Relaxed surfaces of Mg3IrO6 (R-3)

Miller indices refer to the conventional cell with roughly a = 8.7 Å, c = 10.3 Å. A slab's termination, or an adsorbate's site, needn't be the most stable one. Unless it was free, the lattice is the bulk crystal's, which may come from another functional.

A (21-34) slab (12 Ir, 36 Mg and 72 O atoms, net moment 0.1 μB), relaxed in r2SCAN:
120
Lattice="6.0049 0 0 0.2523 19.1067 0 0 0 24.6456" pbc="T T F"
O 2.926 1.357 6.535
O 3.962 9.373 7.128
O 5.306 11.546 7.301
Mg 4.53 2.545 7.354
O 2.322 6.253 7.362
O 6.023 3.897 7.529
Mg 0.458 5.923 7.49
O 0.253 7.952 7.523
O 3.953 17.5 7.492
O 1.545 18.388 7.462
Ir 5.727 9.755 7.643
Mg 3.264 11.262 7.65
O 5.796 15.31 7.634
Ir 3.01 0.003 7.704
Mg 2.418 8.162 7.73
O 3.335 13.278 7.654
O 1.595 10.178 7.922
O 4.758 0.741 8.046
Mg 5.51 13.466 7.973
Mg 1.27 16.417 8.025
O 3.836 3.522 8.896
Mg 3.142 5.511 8.935
O 5.147 5.88 9.043
Mg 4.569 16.071 8.977
Mg 0.241 0.252 9.185
O 1.046 12.956 9.206
O 2.554 15.47 9.236
O 2.403 0.469 9.379
Ir 5.738 4.026 9.431
O 3.186 7.714 9.532
O 5.577 9.659 9.505
Ir 2.861 13.557 9.454
O 0.286 17.323 9.5
O 3.259 11.63 9.659
O 0.413 2.199 9.824
O 4.664 14.064 9.829
Mg 2.357 2.703 9.906
O 1.572 4.582 9.893
Mg 5.272 7.648 9.94
Mg 1.298 10.952 9.943
O 4.135 16.969 10.897
Mg 4.228 10.508 10.997
O 5.21 0.124 11.064
O 0.859 7.258 11.088
Mg 0.205 13.662 11.05
O 2.225 9.74 11.227
O 5.375 4.14 11.305
O 2.345 13.752 11.324
Mg 3.437 18.959 11.302
O 3.254 1.919 11.432
Ir 2.662 7.873 11.368
O 6.003 11.611 11.375
Ir 5.949 17.408 11.364
Mg 2.518 15.867 11.494
Mg 5.397 2.05 11.671
O 3.166 6.094 11.71
O 4.49 8.498 11.677
O 0.43 15.591 11.685
Mg 1.181 5.261 11.785
O 1.78 17.872 11.768
O 2.208 3.945 12.935
Mg 4.193 4.778 12.86
O 3.847 11.274 12.877
O 0.885 1.541 12.968
Mg 5.982 7.989 12.975
O 5.196 13.555 12.961
O 2.12 8.12 13.214
Mg 3.109 13.279 13.152
Ir 2.712 2.166 13.278
O 6.004 5.899 13.341
Mg 2.189 10.187 13.343
Ir 5.682 11.738 13.281
O 3.281 15.394 13.322
O 5.628 17.535 13.271
O 3.149 0.299 13.419
O 4.515 2.781 13.558
O 0.164 9.916 13.582
Mg 5.422 15.483 13.595
Mg 1.398 18.638 13.649
O 1.492 12.176 13.749
Mg 0.102 2.391 14.705
Mg 3.017 7.336 14.739
Mg 4.329 18.194 14.703
O 3.803 5.458 14.752
O 4.961 7.84 14.821
O 0.962 15.082 14.816
O 2.367 17.516 14.986
O 5.802 0.38 15.14
O 2.188 2.325 15.113
O 5.341 11.823 15.146
Ir 5.641 6.013 15.215
Ir 2.765 15.589 15.191
O 2.971 9.57 15.267
O 3.073 13.675 15.409
O 4.58 16.19 15.44
Mg 5.133 9.787 15.46
O 0.227 4.159 15.603
Mg 2.232 4.528 15.711
Mg 1.057 13.075 15.668
O 1.538 6.518 15.75
O 0.617 9.298 16.6
Mg 4.357 12.729 16.62
Mg 6.121 15.68 16.672
O 4.032 18.968 16.724
Mg 2.956 1.877 16.916
Ir 2.364 10.036 16.941
Ir 5.652 0.285 17.002
O 5.835 13.836 17.012
O 2.292 15.867 16.991
Mg 2.363 17.884 16.996
O 5.121 2.087 17.122
O 5.356 6.143 17.116
Mg 4.916 4.117 17.156
O 4.081 10.758 17.184
O 1.673 11.646 17.154
O 3.053 3.786 17.284
Mg 0.844 7.494 17.292
O 0.32 17.599 17.345
O 1.412 0.666 17.517
O 2.448 8.682 18.111

A (21-34) slab (12 Ir, 36 Mg and 72 O atoms, net moment 0.5 μB), relaxed in r2SCAN:
120
Lattice="6.0049 0 0 0.2523 19.1067 0 0 0 24.6456" pbc="T T F"
O 2.916 1.374 6.542
O 3.954 9.371 7.122
Mg 4.522 2.548 7.349
O 5.308 11.545 7.284
O 2.323 6.254 7.377
O 6.014 3.9 7.535
Mg 0.46 5.923 7.503
O 3.945 17.51 7.494
O 1.532 18.393 7.469
O 0.229 7.94 7.622
Ir 5.718 9.761 7.649
Mg 3.257 11.258 7.647
O 5.791 15.313 7.626
Ir 3.001 0.013 7.705
Mg 2.41 8.171 7.744
O 3.336 13.275 7.651
O 1.595 10.173 7.938
O 4.753 0.754 8.047
Mg 5.508 13.468 7.968
Mg 1.264 16.423 8.018
O 3.842 3.518 8.917
Mg 3.141 5.528 8.961
Mg 4.563 16.074 8.969
O 5.157 5.86 9.073
Mg 0.232 0.239 9.173
O 1.045 12.958 9.201
O 2.549 15.471 9.227
O 2.388 0.484 9.381
Ir 5.731 4.016 9.441
Ir 2.86 13.56 9.449
O 3.211 7.709 9.527
O 5.581 9.699 9.518
O 0.275 17.315 9.5
O 3.261 11.635 9.659
O 0.393 2.201 9.822
O 4.663 14.068 9.824
Mg 2.35 2.681 9.901
O 1.559 4.572 9.888
Mg 5.307 7.674 9.899
Mg 1.303 10.953 9.941
O 4.124 16.97 10.894
Mg 4.238 10.518 10.993
Mg 0.204 13.665 11.045
O 5.199 0.124 11.06
O 0.878 7.261 11.071
O 2.241 9.735 11.222
O 5.377 4.125 11.319
O 2.345 13.756 11.32
Mg 3.425 18.958 11.297
O 3.239 1.925 11.44
Ir 2.683 7.872 11.36
O 6.017 11.615 11.38
Ir 5.939 17.405 11.363
Mg 2.513 15.867 11.499
Mg 5.378 2.04 11.689
O 3.17 6.083 11.693
O 4.505 8.492 11.67
O 0.426 15.591 11.686
Mg 1.185 5.264 11.788
O 1.77 17.873 11.77
Mg 4.189 4.775 12.858
O 3.857 11.272 12.876
O 0.869 1.547 12.976
O 2.204 3.956 12.953
Mg 6 7.999 12.957
O 5.2 13.555 12.959
Mg 3.113 13.278 13.147
O 2.135 8.114 13.205
Ir 2.692 2.167 13.286
O 6.002 5.914 13.327
Mg 2.201 10.187 13.348
Ir 5.692 11.741 13.283
O 3.281 15.39 13.325
O 5.615 17.531 13.266
O 3.133 0.304 13.423
O 4.496 2.779 13.575
O 0.175 9.915 13.585
Mg 5.422 15.48 13.6
Mg 1.388 18.628 13.653
O 1.502 12.176 13.751
Mg 0.067 2.365 14.747
Mg 3.024 7.358 14.745
Mg 4.324 18.193 14.705
O 3.815 5.468 14.758
O 4.981 7.838 14.824
O 0.963 15.077 14.821
O 2.365 17.511 14.987
O 5.798 0.341 15.128
O 2.163 2.33 15.118
O 5.351 11.83 15.145
Ir 5.648 6.023 15.204
Ir 2.767 15.586 15.197
O 2.987 9.555 15.265
O 3.077 13.675 15.418
O 4.582 16.187 15.445
Mg 5.142 9.8 15.472
O 0.218 4.179 15.572
Mg 2.233 4.511 15.685
O 1.532 6.521 15.729
Mg 1.063 13.072 15.677
O 0.621 9.285 16.598
Mg 4.363 12.723 16.628
Mg 6.123 15.678 16.678
O 4.032 18.973 16.708
Mg 2.964 1.868 16.901
Ir 2.373 10.026 16.941
Ir 5.661 0.278 16.996
O 5.145 2.099 17.023
O 5.84 13.833 17.02
O 2.291 15.87 16.995
Mg 2.369 17.888 16.999
Mg 4.914 4.116 17.143
O 5.365 6.139 17.111
O 4.095 10.753 17.177
O 1.681 11.635 17.151
O 3.051 3.785 17.269
Mg 0.852 7.492 17.297
O 0.318 17.601 17.362
O 1.42 0.668 17.524
O 2.458 8.665 18.104

A (11-20) slab (10 Ir, 30 Mg and 60 O atoms), relaxed in r2SCAN with the first 39 atoms held:
100
Lattice="6.0049 0 0 -0.2523 8.3987 0 0 0 35.6547" pbc="T T F"
Ir 0 0 14.124
Ir 2.876 4.199 14.124
O 3.939 8.206 14.72
O 1.067 4.194 14.778
Mg 5.556 2.865 14.909
O 0.077 6.738 15.027
O 3.378 2.611 15.087
Mg 2.574 0.794 15.453
O 0.523 1.077 15.623
O 3.31 5.148 15.741
Mg 4.301 6.836 16.239
Mg 1.325 5.763 16.299
O 2.317 7.45 16.797
O 5.356 3.122 16.915
Mg 3.305 3.405 17.085
O 2.501 1.589 17.451
O 5.549 5.86 17.511
Mg 0.323 1.335 17.628
O 4.812 0.006 17.76
O 1.688 4.392 17.818
Ir 3.002 0 18.414
Ir -0.126 4.199 18.414
O 4.065 4.007 19.01
O 0.94 8.393 19.068
Mg 5.43 7.064 19.2
O 0.203 2.539 19.318
O 3.251 6.81 19.377
Mg 2.448 4.993 19.744
O 0.397 5.276 19.914
O 3.436 0.948 20.031
Mg 4.427 2.636 20.53
Mg 1.451 1.563 20.589
O 2.443 3.251 21.087
O 5.23 7.322 21.205
Mg 3.178 7.605 21.375
O 2.375 5.788 21.742
O 5.676 1.661 21.801
Mg 0.196 5.534 21.919
O 4.686 4.205 22.05
O 3.152 4.986 7.351
Mg 1.464 5.639 7.978
Mg 4.031 6.541 8.055
O 2.205 7.414 8.248
O 5.401 3.009 8.381
Mg 3.346 3.407 8.498
O 2.419 1.631 8.841
O 5.672 5.83 8.825
O 4.548 8.381 9.027
Mg 0.302 1.333 9.161
O 1.693 4.237 9.399
Ir 2.971 0.06 9.745
Ir 5.87 4.125 9.847
O 4.058 4.029 10.426
O 1.181 0.008 10.492
Mg 5.452 7.042 10.607
O 3.287 6.818 10.693
O 0.138 2.499 10.824
Mg 2.445 5.011 11.19
O 0.368 5.286 11.317
O 3.446 0.951 11.39
Mg 1.454 1.557 12.024
Mg 4.405 2.634 11.971
O 2.443 3.242 12.512
O 5.23 7.33 12.616
Mg 3.183 7.611 12.739
O 2.381 5.791 13.142
O 5.659 1.657 13.24
Mg 0.19 5.54 13.326
O 1.82 0.194 13.519
O 4.684 4.205 13.472
O 1.827 0.211 22.107
Ir 0.01 0.01 22.702
Ir 2.874 4.2 22.702
O 1.055 4.172 23.343
O 3.95 8.199 23.31
Mg 5.538 2.865 23.555
O 0.114 6.739 23.585
O 3.382 2.62 23.688
Mg 2.586 0.827 23.989
O 0.532 1.058 24.226
O 3.284 5.159 24.299
Mg 4.364 6.768 24.747
Mg 1.243 5.664 24.882
O 2.405 7.394 25.341
O 5.328 3.097 25.57
Mg 3.31 3.401 25.731
O 2.489 1.543 26.052
O 5.531 5.869 26.059
Mg 0.335 1.411 26.273
O 1.68 4.411 26.375
O 4.81 0.098 26.454
Ir 2.715 8.308 26.929
Ir 5.845 4.191 27.133
O 4.029 4.164 27.637
O 0.989 8.242 27.593
Mg 5.418 7.006 27.686
O 0.331 2.633 27.932
Mg 2.421 5.224 28.038
O 3.371 6.967 28.115
O 0.455 5.412 28.48

A (01-12) slab (10 Ir, 30 Mg and 60 O atoms), relaxed in r2SCAN with the first 36 atoms held:
100
Lattice="6.0049 0 0 0 8.5809 0 0 0 34.4385" pbc="T T F"
O 1.309 0.596 13.213
Mg 2.069 7.251 13.814
O 2.931 2.673 13.968
O 0.018 7.081 14.097
Mg 5.823 5.076 14.355
Mg 0.947 2.115 14.583
O 1.996 5.254 14.609
O 5.171 0.903 14.68
O 5.703 3.387 15.559
O 2.873 7.618 15.631
Mg 3.923 2.175 15.656
Mg 5.051 7.795 15.884
O 4.851 5.79 16.142
O 1.938 1.617 16.271
Mg 2.8 5.62 16.425
O 3.56 3.694 17.026
Ir 2.372 0 17.219
O 4.181 0.654 17.225
Ir 5.374 4.29 17.219
O 0.562 7.927 17.213
O 1.183 4.887 17.412
Mg 1.943 2.961 18.013
O 2.805 6.964 18.168
O 5.897 2.791 18.296
Mg 5.697 0.786 18.554
O 1.87 0.963 18.808
Mg 0.821 6.406 18.782
O 5.045 5.194 18.88
O 2.747 3.327 19.83
O 5.577 7.677 19.758
Mg 3.797 6.466 19.855
Mg 4.925 3.505 20.084
O 4.725 1.5 20.342
O 1.812 5.908 20.47
Mg 2.674 1.33 20.624
O 3.434 7.985 21.226
O 5.792 3.136 7.234
O 3.137 7.516 7.294
Mg 4.119 2.17 7.614
O 5.057 5.722 7.67
O 2.246 1.567 7.823
Mg 5.146 7.603 7.846
Mg 3.108 5.64 8.237
O 3.734 3.739 8.682
Ir 5.639 4.251 8.706
O 4.485 0.625 8.761
O 0.791 7.874 8.822
Ir 2.566 8.56 8.772
O 1.417 4.883 8.887
Mg 2.139 2.976 9.654
O 3.052 6.965 9.809
O 0.132 2.802 9.916
Mg 5.944 0.814 10.184
O 2.127 0.973 10.373
O 5.321 5.213 10.406
Mg 1.054 6.368 10.404
O 2.986 3.322 11.436
O 5.835 7.687 11.355
Mg 4.068 6.447 11.461
Mg 5.187 3.535 11.641
O 4.972 1.504 11.946
O 2.059 5.898 12.076
Mg 2.923 1.324 12.213
O 3.689 7.98 12.827
Ir 5.497 0.002 13.022
O 0.687 3.635 13.015
Ir 2.497 4.286 13.024
O 4.313 4.944 13.01
O 0.43 3.636 21.428
Ir 2.247 4.295 21.414
O 4.057 4.945 21.424
Ir 5.251 8.579 21.417
O 1.055 0.6 21.611
Mg 1.821 7.257 22.225
O 2.684 2.682 22.363
O 5.776 7.076 22.493
Mg 5.562 5.045 22.797
Mg 0.675 2.134 22.978
O 1.757 5.259 23.003
O 4.913 0.894 23.084
Mg 3.689 2.213 24.034
O 5.428 3.367 24.032
O 2.616 7.608 24.066
Mg 4.805 7.767 24.255
O 4.611 5.779 24.522
O 1.691 1.616 24.629
Mg 2.605 5.605 24.784
O 3.952 0.706 25.617
O 3.326 3.698 25.551
Ir 2.177 0.021 25.667
Ir 5.109 4.33 25.732
O 0.258 7.956 25.677
O 1.009 4.842 25.757
Mg 1.636 2.941 26.201
Mg 5.602 0.978 26.593
O 2.498 7.014 26.615
O 5.692 2.859 26.768
Mg 0.624 6.411 26.824
O 1.606 1.065 27.144
O 4.957 5.445 27.204
